Relaxed surfaces of HfTiC2 (R-3m)

Miller indices refer to the conventional cell with roughly a = 3.2 Å, c = 15.5 Å. A slab's termination, or an adsorbate's site, needn't be the most stable one. Unless it was free, the lattice is the bulk crystal's, which may come from another functional.

A (0001) slab with Ti beyond the crystal's formula (C4Hf2Ti3), relaxed in r2SCAN:
9
Lattice="3.1819 0 0 -1.5909 2.7556 0 0 0 25.3422" pbc="T T F"
Ti 0 0 7.683
C 0 1.837 8.629
Hf 1.591 0.919 10.161
C 0 0 11.438
Ti 0 1.837 12.671
C 1.591 0.919 13.904
Hf 0 0 15.182
C 0 1.837 16.713
Ti 1.591 0.919 17.66

A (0001) slab with Hf beyond the crystal's formula (C4Hf3Ti2), relaxed in r2SCAN:
9
Lattice="3.1819 0 0 -1.5909 2.7556 0 0 0 25.3422" pbc="T T F"
Hf 0 0 7.634
C 0 1.837 8.795
Ti 1.591 0.919 10.154
C 0 0 11.301
Hf 0 1.837 12.671
C 1.591 0.919 14.041
Ti 0 0 15.189
C 0 1.837 16.547
Hf 1.591 0.919 17.708
